Relaxed structures from a DFT study of B on C's site at the C core of the basal 30° Shockley partial in SiC (P63mc)

They can include metastable forms and reference structures, such as a clean host or a free molecule. Learned potentials proposed many of the starting structures, and made any amorphous part.

The defect in the dipole's cell (BC447Si448, charge +1), relaxed in r2SCAN:
896
Lattice="19.1785 -20.1684 -0.681 18.2296 20.1684 0.7312 0 0 12.3107" pbc="T T T"
C 15.316 -0.339 0.048
Si 20.811 -2.201 0.129
Si 11.821 0.281 0.127
C 17.273 -17.958 0.192
Si 20.838 -17.333 0.195
C 20.89 -15.443 0.249
C 20.893 -5.353 0.24
Si 19.102 -4.731 0.228
C 19.043 -2.835 0.154
C 24.427 -2.799 0.183
Si 15.474 -2.233 0.186
Si 26.205 -2.136 0.195
C 15.554 -15.438 0.286
Si 19.114 -14.81 0.26
C 19.142 -12.915 0.291
C 24.501 -12.922 0.313
Si 15.585 -12.295 0.326
Si 20.925 -12.289 0.291
C 15.594 -10.411 0.327
C 20.931 -10.398 0.302
Si 17.369 -9.777 0.303
Si 22.712 -9.76 0.323
C 17.362 -7.883 0.285
C 22.704 -7.859 0.316
Si 15.583 -7.271 0.3
Si 20.916 -7.244 0.283
C 15.56 -5.383 0.273
Si 13.779 -4.777 0.318
Si 24.47 -4.694 0.276
C 13.732 -2.876 0.282
C 13.806 -12.91 0.366
Si 26.287 -12.299 0.359
C 10.256 -10.4 0.431
C 26.286 -10.397 0.383
Si 12.037 -9.788 0.379
Si 28.069 -9.76 0.449
C 12.033 -7.906 0.362
Si 10.25 -7.309 0.43
Si 26.283 -7.206 0.391
C 10.244 -5.442 0.445
C 26.278 -5.296 0.357
Si 10.252 -2.359 0.401
C 28.065 -7.85 0.476
Si 8.478 -4.8 0.51
Si 29.895 -4.696 0.543
C 31.674 -5.347 0.596
C 8.487 -2.918 0.557
C 29.94 -2.8 0.603
C 3.231 -2.843 0.669
Si 5.01 -2.223 0.655
Si 31.755 -2.191 0.69
C 5.101 -0.325 0.743
Si 8.662 0.249 0.65
C 31.881 -0.297 0.837
Si 3.339 0.314 0.774
Si 35.425 0.32 0.838
Si 30.142 0.343 0.91
C 3.433 2.203 0.873
Si 7.048 2.797 0.942
C 8.845 2.121 0.994
C 30.201 2.24 1.025
Si 33.741 2.842 0.961
C 7.089 4.692 0.996
Si 5.301 5.345 0.965
Si 28.478 2.967 1.142
Si 10.695 5.311 1.123
Si 32.018 5.369 1.07
C 10.688 7.221 1.122
C 28.489 4.823 1.164
Si 26.708 5.415 1.24
C 26.706 7.292 1.233
Si 12.471 7.863 1.203
Si 28.487 7.896 1.174
C 12.464 9.76 1.214
Si 24.926 10.393 1.231
C 24.93 12.276 1.229
Si 12.473 12.928 1.247
C 24.992 2.25 1.314
C 12.494 4.693 1.254
C 23.177 4.75 1.32
Si 16.074 5.352 1.32
Si 21.401 5.371 1.339
C 16.049 7.246 1.278
C 21.381 7.263 1.308
Si 17.827 7.878 1.301
Si 23.152 7.894 1.284
C 17.817 9.766 1.291
C 23.148 9.774 1.267
Si 14.249 10.395 1.26
Si 19.597 10.399 1.293
C 14.254 12.294 1.282
C 19.605 12.293 1.301
Si 17.829 12.917 1.309
Si 23.161 12.906 1.274
C 17.857 14.806 1.341
C 23.18 14.792 1.305
Si 16.084 15.44 1.34
Si 21.415 15.431 1.34
Si 25.066 0.351 1.434
C 14.331 2.19 1.417
C 19.694 2.214 1.421
Si 12.521 2.801 1.355
Si 17.909 2.836 1.419
Si 23.217 2.863 1.369
C 17.859 4.724 1.351
C 16.137 17.335 1.401
Si 17.928 17.964 1.419
C 23.333 -0.298 1.521
Si 19.788 0.32 1.521
C 18.01 19.859 1.497
C 18.027 -0.324 1.553
Si 14.441 0.298 1.602
C 19.937 -17.96 1.72
Si 18.17 -17.33 1.739
C 16.383 -2.848 1.726
C 21.722 -2.822 1.691
Si 18.14 -2.213 1.678
Si 23.495 -2.181 1.686
C 12.674 -0.36 1.708
C 18.218 -15.441 1.794
Si 16.447 -14.809 1.824
Si 21.792 -14.813 1.798
C 21.819 -12.915 1.828
Si 18.252 -12.293 1.835
Si 23.604 -12.289 1.85
C 18.26 -10.404 1.84
Si 20.038 -9.769 1.838
C 14.696 -7.89 1.849
C 20.029 -7.872 1.824
Si 18.247 -7.256 1.816
C 18.222 -5.366 1.779
C 23.578 -5.332 1.817
Si 16.439 -4.745 1.792
Si 21.778 -4.718 1.773
C 27.204 -2.719 1.814
Si 12.827 -2.252 1.821
C 16.472 -12.917 1.856
Si 12.924 -12.283 1.916
C 12.928 -10.406 1.91
C 23.608 -10.393 1.868
Si 14.703 -9.781 1.869
Si 25.391 -9.754 1.912
C 25.385 -7.844 1.919
Si 12.915 -7.283 1.888
Si 23.595 -7.227 1.86
C 12.897 -5.396 1.875
Si 27.189 -4.651 1.902
Si 9.362 -9.788 1.981
C 9.36 -7.913 1.973
Si 7.589 -7.286 2.03
Si 28.964 -7.218 2.033
Si 11.117 -4.787 1.963
C 11.078 -2.87 1.988
C 7.598 -5.409 2.057
C 28.974 -5.314 2.05
Si 5.839 -4.754 2.114
Si 7.662 -2.265 2.135
Si 29.051 -2.158 2.143
Si 32.583 -4.719 2.16
C 5.878 -2.858 2.173
C 32.635 -2.824 2.228
Si 2.356 -2.208 2.219
C 7.811 -0.367 2.221
Si 34.435 -2.2 2.267
C 2.434 -0.313 2.293
Si 0.675 0.319 2.316
Si 6.023 0.291 2.289
Si 27.631 0.547 2.346
C 34.525 -0.306 2.367
Si 32.764 0.328 2.402
C 6.126 2.179 2.446
Si 4.344 2.825 2.431
C 29.272 -0.293 2.455
C 32.847 2.217 2.496
C 4.395 4.716 2.487
Si 9.778 2.737 2.621
Si 31.092 2.858 2.566
C 9.79 4.653 2.624
C 31.125 4.746 2.615
Si 7.998 5.319 2.559
C 8.007 7.229 2.583
C 27.616 2.365 2.704
Si 29.369 5.412 2.695
C 29.376 7.289 2.705
Si 9.79 7.86 2.651
C 9.786 9.763 2.678
Si 11.568 10.4 2.743
Si 25.847 2.914 2.823
C 25.824 4.787 2.798
Si 13.395 5.34 2.794
Si 24.051 5.393 2.843
C 13.374 7.238 2.756
C 18.718 7.255 2.846
C 24.04 7.278 2.821
Si 15.154 7.872 2.806
Si 20.492 7.884 2.844
Si 25.815 7.896 2.779
C 15.144 9.763 2.804
C 20.485 9.77 2.83
C 25.813 9.77 2.762
Si 16.926 10.397 2.828
Si 22.262 10.401 2.811
C 11.569 12.306 2.771
C 16.933 12.293 2.843
C 22.269 12.29 2.815
Si 15.154 12.919 2.83
Si 20.497 12.915 2.841
C 11.603 2.137 2.888
C 22.347 2.228 2.926
Si 15.238 2.83 2.942
Si 20.57 2.846 2.947
C 15.187 4.717 2.86
C 20.522 4.734 2.889
Si 18.742 5.361 2.884
C 15.181 14.81 2.863
C 20.521 14.803 2.873
Si 18.753 15.437 2.89
C 18.803 17.331 2.948
C 26.047 -0.248 2.987
Si 22.435 0.334 3.04
C 17.031 2.206 2.969
C 15.402 -0.336 3.12
C 20.683 -0.312 3.082
Si 17.144 0.311 3.08
C 19.041 -2.834 3.233
Si 20.807 -2.2 3.208
C 17.274 -17.958 3.269
Si 20.838 -17.332 3.272
C 20.89 -15.442 3.326
Si 19.114 -14.81 3.337
C 15.563 -5.381 3.347
C 20.892 -5.353 3.319
Si 19.101 -4.73 3.306
C 13.746 -2.875 3.339
C 24.442 -2.786 3.259
Si 15.491 -2.227 3.257
Si 26.232 -2.117 3.278
Si 11.789 0.254 3.293
C 15.554 -15.438 3.363
C 13.807 -12.909 3.443
C 19.142 -12.915 3.369
C 24.499 -12.919 3.391
Si 15.586 -12.294 3.402
Si 20.925 -12.289 3.368
Si 26.287 -12.3 3.435
C 15.593 -10.409 3.401
C 20.931 -10.398 3.38
Si 17.369 -9.776 3.38
Si 22.712 -9.761 3.4
C 12.033 -7.902 3.439
C 17.362 -7.883 3.361
C 22.703 -7.86 3.394
Si 15.584 -7.269 3.377
Si 20.916 -7.244 3.361
C 26.28 -5.296 3.433
Si 13.785 -4.77 3.389
Si 24.476 -4.687 3.353
C 10.256 -10.399 3.51
C 26.286 -10.397 3.46
Si 12.036 -9.785 3.455
Si 28.068 -9.76 3.526
Si 10.251 -7.302 3.495
Si 26.283 -7.206 3.467
C 10.247 -5.431 3.507
C 28.065 -7.85 3.553
Si 8.477 -4.8 3.595
Si 29.894 -4.697 3.625
Si 10.231 -2.331 3.613
C 31.673 -5.347 3.675
C 8.477 -2.922 3.66
C 3.226 -2.844 3.743
C 29.936 -2.801 3.693
Si 5.002 -2.222 3.728
Si 31.75 -2.186 3.775
C 5.086 -0.325 3.802
Si 3.333 0.314 3.84
C 31.861 -0.293 3.933
Si 8.594 0.263 3.853
Si 35.428 0.32 3.916
C 3.431 2.204 3.95
Si 30.102 0.351 4.005
Si 7.035 2.81 4.023
Si 33.741 2.843 4.039
Si 5.298 5.349 4.042
C 8.813 2.142 4.086
C 30.204 2.238 4.109
C 7.082 4.701 4.074
Si 32.019 5.369 4.147
C 10.219 -0.512 4.159
Si 28.472 2.923 4.228
C 28.484 4.798 4.245
Si 10.698 5.31 4.191
C 10.689 7.221 4.197
C 12.501 4.696 4.321
Si 26.71 5.41 4.319
C 26.708 7.289 4.311
Si 12.472 7.864 4.278
Si 28.486 7.898 4.253
C 12.464 9.761 4.291
C 23.148 9.774 4.345
Si 14.249 10.396 4.337
Si 24.925 10.394 4.309
C 24.929 12.277 4.307
Si 12.472 12.928 4.325
C 24.991 2.26 4.388
Si 12.538 2.807 4.41
Si 23.218 2.864 4.444
C 17.86 4.726 4.431
C 23.177 4.751 4.397
Si 16.076 5.354 4.398
Si 21.4 5.371 4.417
C 16.05 7.249 4.357
C 21.38 7.263 4.385
Si 17.827 7.878 4.379
Si 23.151 7.894 4.362
C 17.818 9.767 4.369
Si 19.597 10.4 4.371
C 14.254 12.295 4.359
C 19.606 12.293 4.38
Si 17.83 12.917 4.387
Si 23.159 12.906 4.351
C 17.857 14.806 4.419
C 23.177 14.791 4.381
Si 16.085 15.44 4.417
Si 21.413 15.431 4.417
Si 25.105 0.368 4.494
C 14.354 2.194 4.484
C 19.697 2.215 4.502
Si 17.913 2.837 4.498
C 16.139 17.335 4.479
Si 17.929 17.964 4.497
C 18.035 -0.32 4.646
C 23.351 -0.289 4.582
Si 14.537 0.3 4.646
Si 19.791 0.32 4.608
C 18.013 19.859 4.576
C 12.851 -0.369 4.736
C 19.938 -17.96 4.799
Si 18.17 -17.331 4.817
Si 21.78 -4.715 4.85
C 16.381 -2.845 4.809
C 21.725 -2.819 4.766
Si 18.14 -2.211 4.76
Si 23.499 -2.173 4.758
C 18.218 -15.442 4.871
Si 16.447 -14.809 4.902
Si 21.789 -14.809 4.875
C 16.472 -12.916 4.933
C 21.817 -12.912 4.906
Si 18.252 -12.292 4.913
Si 23.604 -12.289 4.928
C 18.259 -10.404 4.918
C 23.609 -10.393 4.946
Si 14.708 -9.784 4.946
Si 20.037 -9.769 4.916
C 14.706 -7.899 4.926
C 20.028 -7.872 4.902
Si 18.246 -7.256 4.894
Si 23.595 -7.227 4.935
C 12.928 -5.426 4.949
C 18.22 -5.365 4.857
C 23.579 -5.332 4.892
Si 16.437 -4.743 4.871
C 27.195 -2.729 4.895
Si 12.874 -2.269 4.883
Si 12.925 -12.282 4.992
C 12.929 -10.404 4.986
Si 25.391 -9.753 4.989
C 9.364 -7.902 5.048
C 25.386 -7.843 4.996
Si 12.931 -7.297 4.965
Si 11.155 -4.849 5.028
Si 27.187 -4.654 4.98
C 11.17 -3.016 5.035
Si 9.364 -9.781 5.057
Si 7.588 -7.285 5.108
Si 28.964 -7.219 5.11
C 7.593 -5.409 5.136
C 28.972 -5.318 5.129
Si 5.832 -4.758 5.191
Si 32.585 -4.721 5.237
Si 7.607 -2.254 5.212
Si 29.021 -2.147 5.222
C 5.851 -2.869 5.251
C 32.64 -2.827 5.304
Si 2.361 -2.208 5.3
Si 34.438 -2.2 5.344
C 7.623 -0.356 5.312
C 2.448 -0.312 5.377
C 34.532 -0.306 5.441
Si 0.681 0.318 5.397
Si 5.935 0.307 5.376
C 29.16 -0.263 5.516
Si 32.776 0.33 5.471
C 6.104 2.193 5.526
Si 4.334 2.836 5.51
C 32.85 2.219 5.573
Si 31.096 2.86 5.64
C 4.389 4.724 5.565
Si 8 5.322 5.633
Si 9.797 2.756 5.677
C 9.796 4.664 5.697
C 31.127 4.747 5.692
C 8.007 7.231 5.66
Si 9.79 7.862 5.726
C 27.587 2.37 5.778
Si 29.371 5.414 5.764
C 13.373 7.24 5.833
C 29.377 7.29 5.78
C 9.786 9.764 5.754
C 25.814 9.773 5.839
Si 11.569 10.401 5.821
C 11.569 12.306 5.849
C 10.252 -0.518 5.901
C 11.637 2.165 5.939
Si 25.833 2.925 5.898
C 15.186 4.718 5.94
C 25.818 4.794 5.877
Si 13.395 5.343 5.867
Si 24.048 5.397 5.921
C 18.718 7.255 5.925
C 24.039 7.281 5.898
Si 15.154 7.873 5.884
Si 20.492 7.884 5.922
Si 25.816 7.898 5.855
C 15.144 9.763 5.882
C 20.485 9.77 5.908
Si 16.927 10.397 5.906
Si 22.262 10.401 5.889
C 16.934 12.293 5.921
C 22.27 12.291 5.894
Si 15.155 12.919 5.908
Si 20.498 12.915 5.92
C 15.182 14.809 5.94
C 25.941 -0.285 6.043
C 17.029 2.207 6.049
C 22.352 2.229 6.005
Si 15.237 2.831 6.015
Si 20.572 2.847 6.026
C 20.523 4.734 5.968
Si 18.743 5.362 5.963
C 20.523 14.803 5.953
Si 18.754 15.437 5.969
C 18.806 17.332 6.027
Si 22.449 0.335 6.111
Si 27.586 0.551 6.14
C 15.394 -0.331 6.225
C 20.695 -0.311 6.163
Si 11.87 0.279 6.163
Si 17.144 0.313 6.176
C 17.273 -17.958 6.348
C 19.044 -2.833 6.313
C 24.426 -2.799 6.338
Si 15.492 -2.224 6.345
Si 20.811 -2.199 6.286
Si 26.204 -2.136 6.35
Si 20.837 -17.332 6.351
C 15.554 -15.438 6.441
C 20.89 -15.442 6.404
Si 19.114 -14.81 6.415
C 19.142 -12.915 6.446
Si 20.925 -12.289 6.446
C 17.362 -7.882 6.44
Si 20.917 -7.244 6.438
C 15.562 -5.379 6.428
C 20.893 -5.352 6.396
Si 19.103 -4.73 6.384
Si 24.47 -4.694 6.432
C 13.743 -2.864 6.435
C 13.807 -12.909 6.521
C 24.501 -12.921 6.468
Si 15.585 -12.294 6.481
Si 26.287 -12.297 6.512
C 15.593 -10.409 6.481
C 20.932 -10.397 6.457
C 26.286 -10.396 6.537
Si 12.037 -9.785 6.533
Si 17.369 -9.776 6.458
Si 22.712 -9.759 6.478
C 12.034 -7.902 6.515
C 22.704 -7.859 6.471
Si 15.583 -7.268 6.455
Si 26.282 -7.206 6.546
C 26.278 -5.296 6.512
Si 13.784 -4.765 6.47
Si 10.256 -2.326 6.504
C 10.257 -10.399 6.586
Si 28.069 -9.759 6.604
C 28.065 -7.85 6.631
Si 10.252 -7.299 6.578
C 10.25 -5.426 6.584
Si 8.483 -4.792 6.66
Si 29.895 -4.696 6.698
C 8.496 -2.907 6.703
C 31.674 -5.347 6.752
C 3.232 -2.843 6.828
C 29.94 -2.8 6.758
Si 5.011 -2.222 6.815
Si 31.755 -2.191 6.845
Si 8.684 0.258 6.751
C 5.094 -0.325 6.917
Si 3.335 0.314 6.94
C 31.881 -0.297 6.992
Si 35.425 0.32 6.994
C 3.431 2.204 7.03
Si 30.142 0.343 7.065
C 8.853 2.13 7.14
Si 7.049 2.8 7.088
Si 33.741 2.842 7.117
C 7.09 4.694 7.149
Si 5.301 5.346 7.118
C 30.201 2.24 7.18
Si 32.018 5.369 7.225
Si 28.478 2.967 7.297
C 28.489 4.823 7.319
Si 10.696 5.321 7.267
C 10.688 7.226 7.274
Si 28.487 7.896 7.33
C 12.497 4.707 7.399
Si 26.708 5.415 7.396
C 16.049 7.248 7.436
C 26.707 7.292 7.388
Si 12.472 7.865 7.356
Si 23.152 7.894 7.44
C 12.464 9.761 7.369
C 17.817 9.767 7.447
C 23.148 9.774 7.423
Si 14.249 10.396 7.415
Si 19.597 10.4 7.448
Si 24.926 10.394 7.386
C 14.254 12.295 7.437
C 24.93 12.277 7.385
Si 12.473 12.928 7.403
Si 23.16 12.907 7.431
C 24.992 2.251 7.47
Si 12.532 2.826 7.469
Si 23.217 2.863 7.525
C 17.859 4.726 7.51
C 23.177 4.751 7.476
Si 16.074 5.354 7.477
Si 21.401 5.371 7.496
C 21.381 7.263 7.464
Si 17.827 7.878 7.457
C 19.605 12.293 7.458
Si 17.829 12.917 7.465
C 17.856 14.806 7.497
C 23.18 14.793 7.464
Si 16.084 15.44 7.495
Si 21.415 15.431 7.498
Si 25.067 0.351 7.59
C 14.334 2.197 7.561
C 19.695 2.215 7.581
Si 17.91 2.838 7.577
C 16.137 17.335 7.557
Si 17.927 17.964 7.575
C 18.038 -0.322 7.728
C 23.334 -0.297 7.679
Si 14.461 0.309 7.721
Si 19.794 0.32 7.688
C 18.009 19.859 7.654
C 21.723 -2.822 7.848
Si 18.143 -2.213 7.84
Si 23.496 -2.181 7.842
C 12.665 -0.348 7.806
C 19.936 -17.959 7.877
Si 18.169 -17.33 7.895
C 18.218 -15.441 7.949
C 18.222 -5.366 7.935
Si 16.439 -4.745 7.949
Si 21.779 -4.717 7.929
C 16.384 -2.847 7.889
Si 16.447 -14.809 7.98
Si 21.792 -14.813 7.952
C 16.472 -12.917 8.01
C 21.819 -12.915 7.983
Si 18.252 -12.293 7.99
Si 23.604 -12.288 8.005
C 18.26 -10.404 7.995
C 23.609 -10.392 8.023
Si 14.704 -9.781 8.023
Si 20.038 -9.768 7.993
C 14.696 -7.889 8.003
C 20.029 -7.872 7.979
Si 12.916 -7.282 8.041
Si 18.247 -7.256 7.971
Si 23.595 -7.227 8.015
C 12.899 -5.394 8.025
C 23.578 -5.332 7.973
C 27.204 -2.719 7.969
Si 12.83 -2.249 7.963
Si 12.924 -12.283 8.07
C 12.928 -10.406 8.063
Si 9.364 -9.785 8.133
Si 25.391 -9.753 8.067
C 9.363 -7.909 8.122
C 25.386 -7.843 8.074
Si 11.121 -4.785 8.102
Si 27.189 -4.651 8.057
C 11.083 -2.862 8.107
Si 7.592 -7.284 8.183
Si 28.964 -7.218 8.188
C 7.605 -5.404 8.21
C 28.974 -5.314 8.205
Si 5.847 -4.75 8.268
Si 32.583 -4.72 8.315
C 5.898 -2.85 8.329
Si 7.692 -2.258 8.289
Si 29.051 -2.158 8.299
C 32.635 -2.824 8.383
Si 2.356 -2.208 8.376
Si 34.435 -2.2 8.423
C 7.886 -0.358 8.376
Si 6.043 0.295 8.447
C 2.43 -0.312 8.454
C 34.524 -0.306 8.522
Si 0.673 0.319 8.474
Si 27.632 0.547 8.502
C 29.272 -0.293 8.61
Si 32.764 0.328 8.558
C 6.135 2.181 8.6
Si 4.345 2.824 8.584
C 4.397 4.716 8.642
C 32.846 2.217 8.651
Si 31.092 2.858 8.721
Si 7.994 5.33 8.71
C 8.005 7.235 8.738
Si 9.768 2.779 8.751
C 9.789 4.675 8.773
C 31.125 4.746 8.77
Si 9.79 7.863 8.805
C 9.786 9.764 8.833
C 27.616 2.365 8.86
Si 13.391 5.342 8.948
Si 29.369 5.412 8.85
C 13.372 7.239 8.912
C 29.376 7.289 8.86
Si 25.816 7.897 8.934
C 25.814 9.772 8.917
Si 11.569 10.401 8.899
C 11.569 12.306 8.926
C 11.613 2.201 9.014
Si 25.848 2.915 8.979
C 15.181 4.715 9.018
C 20.521 4.735 9.046
C 25.824 4.787 8.953
Si 18.742 5.362 9.041
Si 24.051 5.394 8.999
C 18.718 7.255 9.003
C 24.041 7.279 8.976
Si 15.153 7.872 8.963
Si 20.492 7.884 9
C 15.143 9.763 8.96
C 20.485 9.77 8.986
Si 16.926 10.397 8.984
Si 22.262 10.401 8.967
C 16.933 12.293 8.998
C 22.269 12.29 8.971
Si 15.154 12.919 8.986
Si 20.497 12.915 8.998
C 15.18 14.81 9.018
C 20.522 14.803 9.03
Si 18.753 15.437 9.046
C 26.048 -0.248 9.143
C 17.019 2.204 9.125
C 22.347 2.228 9.083
Si 15.227 2.829 9.093
Si 20.569 2.847 9.104
C 18.803 17.331 9.104
C 20.686 -0.312 9.244
Si 17.125 0.31 9.241
Si 22.437 0.334 9.199
C 15.353 -0.338 9.279
Si 11.81 0.38 9.275
C 17.273 -17.958 9.425
Si 20.839 -17.332 9.427
C 19.042 -2.835 9.392
C 24.443 -2.786 9.414
Si 15.479 -2.235 9.414
Si 20.809 -2.2 9.366
Si 26.233 -2.117 9.434
C 15.554 -15.437 9.518
C 20.891 -15.442 9.482
Si 19.114 -14.811 9.493
C 19.142 -12.915 9.524
C 24.498 -12.917 9.546
Si 20.925 -12.289 9.524
C 20.931 -10.398 9.535
Si 17.369 -9.777 9.535
C 17.362 -7.883 9.516
C 22.703 -7.86 9.549
Si 15.583 -7.271 9.533
Si 20.916 -7.245 9.516
C 15.561 -5.382 9.503
C 20.892 -5.353 9.475
Si 13.781 -4.779 9.544
Si 19.101 -4.731 9.462
Si 24.476 -4.688 9.509
C 13.73 -2.877 9.497
C 13.807 -12.909 9.598
Si 15.586 -12.295 9.557
Si 26.286 -12.297 9.591
C 15.594 -10.41 9.556
C 26.286 -10.396 9.616
Si 12.037 -9.787 9.609
Si 22.712 -9.761 9.556
C 12.035 -7.905 9.592
Si 10.254 -7.306 9.646
Si 26.283 -7.206 9.622
C 26.28 -5.296 9.588
C 10.256 -10.398 9.664
Si 28.069 -9.759 9.682
C 28.065 -7.85 9.708
C 10.254 -5.434 9.657
C 31.673 -5.347 9.83
Si 8.485 -4.805 9.751
Si 29.893 -4.697 9.781
C 8.498 -2.921 9.817
C 29.936 -2.802 9.849
Si 10.284 -2.385 9.772
C 3.234 -2.842 9.897
Si 5.013 -2.221 9.882
Si 31.75 -2.186 9.93
C 5.101 -0.324 9.953
Si 3.338 0.314 9.993
Si 8.638 0.351 9.995
C 31.861 -0.294 10.089
Si 35.427 0.32 10.072
C 3.436 2.203 10.104
Si 30.102 0.351 10.16
C 8.826 2.189 10.234
Si 7.029 2.827 10.174
Si 33.741 2.843 10.194
C 7.082 4.711 10.228
Si 5.295 5.353 10.197
C 30.204 2.238 10.265
Si 32.019 5.369 10.302
Si 28.472 2.923 10.384
C 28.484 4.798 10.4
Si 10.693 5.318 10.351
C 10.687 7.224 10.353
Si 12.471 7.864 10.436
Si 28.486 7.898 10.407
C 12.464 9.76 10.447
C 24.992 2.26 10.543
C 12.493 4.702 10.481
Si 26.71 5.41 10.474
C 16.048 7.246 10.513
C 21.381 7.264 10.541
C 26.708 7.289 10.466
Si 17.826 7.878 10.535
Si 23.152 7.894 10.517
C 17.817 9.766 10.525
C 23.149 9.774 10.5
Si 14.249 10.396 10.493
Si 19.597 10.399 10.526
Si 24.926 10.395 10.463
C 14.254 12.295 10.515
C 19.605 12.293 10.535
C 24.931 12.278 10.46
Si 12.472 12.928 10.48
Si 17.829 12.917 10.543
Si 23.161 12.908 10.505
C 23.181 14.794 10.535
B 10.445 -0.555 10.577
C 14.322 2.185 10.639
Si 12.524 2.822 10.585
Si 23.218 2.864 10.6
C 17.856 4.723 10.587
C 23.177 4.751 10.553
Si 16.072 5.351 10.556
Si 21.401 5.372 10.572
C 17.857 14.806 10.575
Si 16.084 15.44 10.573
Si 21.416 15.432 10.572
C 16.138 17.335 10.634
C 23.354 -0.289 10.739
Si 25.107 0.368 10.65
C 19.69 2.213 10.658
Si 17.904 2.836 10.654
Si 17.928 17.964 10.653
C 18.01 19.859 10.732
C 18.017 -0.324 10.8
Si 14.449 0.302 10.776
Si 19.782 0.319 10.763
C 21.727 -2.82 10.922
Si 18.134 -2.214 10.916
Si 23.501 -2.174 10.914
C 12.63 -0.409 10.872
C 19.939 -17.961 10.953
Si 18.17 -17.331 10.972
C 18.218 -15.442 11.027
Si 21.789 -14.81 11.031
Si 18.245 -7.257 11.049
C 18.218 -5.366 11.013
C 23.579 -5.333 11.047
Si 16.433 -4.746 11.027
Si 21.781 -4.716 11.005
C 16.372 -2.847 10.964
Si 12.841 -2.326 11.047
Si 16.447 -14.809 11.058
C 16.472 -12.916 11.089
C 21.818 -12.913 11.062
Si 12.924 -12.283 11.148
Si 18.252 -12.293 11.068
Si 23.604 -12.288 11.084
C 12.929 -10.405 11.142
C 18.259 -10.404 11.073
C 23.609 -10.392 11.102
Si 14.709 -9.788 11.101
Si 20.037 -9.769 11.071
Si 25.391 -9.753 11.146
C 14.709 -7.905 11.081
C 20.028 -7.872 11.057
Si 12.934 -7.309 11.12
Si 23.595 -7.228 11.091
C 12.931 -5.442 11.106
Si 27.187 -4.655 11.136
C 27.195 -2.729 11.051
Si 9.365 -9.782 11.212
C 9.366 -7.902 11.202
C 25.386 -7.843 11.151
Si 11.152 -4.89 11.201
C 11.164 -3.076 11.235
Si 7.59 -7.287 11.263
Si 28.964 -7.22 11.266
C 7.596 -5.412 11.29
C 28.972 -5.318 11.284
Si 5.837 -4.757 11.345
Si 32.585 -4.721 11.392
C 5.865 -2.864 11.405
Si 7.63 -2.254 11.363
Si 29.022 -2.147 11.378
C 7.679 -0.345 11.442
C 32.64 -2.826 11.459
Si 2.363 -2.208 11.452
Si 34.437 -2.2 11.499
C 2.449 -0.312 11.527
Si 5.956 0.31 11.514
C 34.531 -0.306 11.597
Si 0.681 0.318 11.55
Si 32.776 0.329 11.627
C 29.16 -0.263 11.671
C 6.114 2.193 11.677
C 32.85 2.219 11.729
Si 4.337 2.835 11.665
C 4.391 4.723 11.72
Si 31.096 2.86 11.796
C 31.127 4.747 11.847
Si 7.998 5.325 11.793
C 8.006 7.231 11.817
C 27.587 2.37 11.933
Si 9.794 2.765 11.854
C 9.794 4.667 11.859
Si 29.371 5.414 11.919
C 29.377 7.29 11.935
Si 9.79 7.861 11.885
C 9.786 9.763 11.911
C 25.818 4.794 12.032
Si 13.389 5.338 12.033
C 13.371 7.236 11.991
Si 15.153 7.871 12.04
Si 25.816 7.898 12.01
C 15.143 9.762 12.038
C 25.815 9.773 11.994
Si 11.568 10.4 11.977
Si 22.263 10.401 12.044
C 11.569 12.305 12.004
C 22.271 12.292 12.047
C 11.626 2.16 12.112
Si 25.833 2.925 12.054
C 15.18 4.71 12.094
C 20.522 4.734 12.122
Si 18.743 5.361 12.117
Si 24.048 5.397 12.076
C 18.718 7.254 12.08
C 24.039 7.281 12.054
Si 20.493 7.884 12.077
C 20.486 9.77 12.063
Si 16.926 10.397 12.061
C 16.933 12.293 12.076
Si 15.154 12.918 12.064
Si 20.498 12.916 12.074
C 15.181 14.809 12.096
C 20.523 14.804 12.106
Si 18.754 15.437 12.123
C 25.942 -0.285 12.199
C 17.015 2.202 12.203
C 22.35 2.228 12.159
Si 15.222 2.822 12.181
Si 20.571 2.846 12.18
C 18.806 17.332 12.181
C 10.227 -0.544 12.259
C 20.693 -0.313 12.313
Si 17.106 0.31 12.315
Si 22.447 0.334 12.264
Si 27.586 0.551 12.296
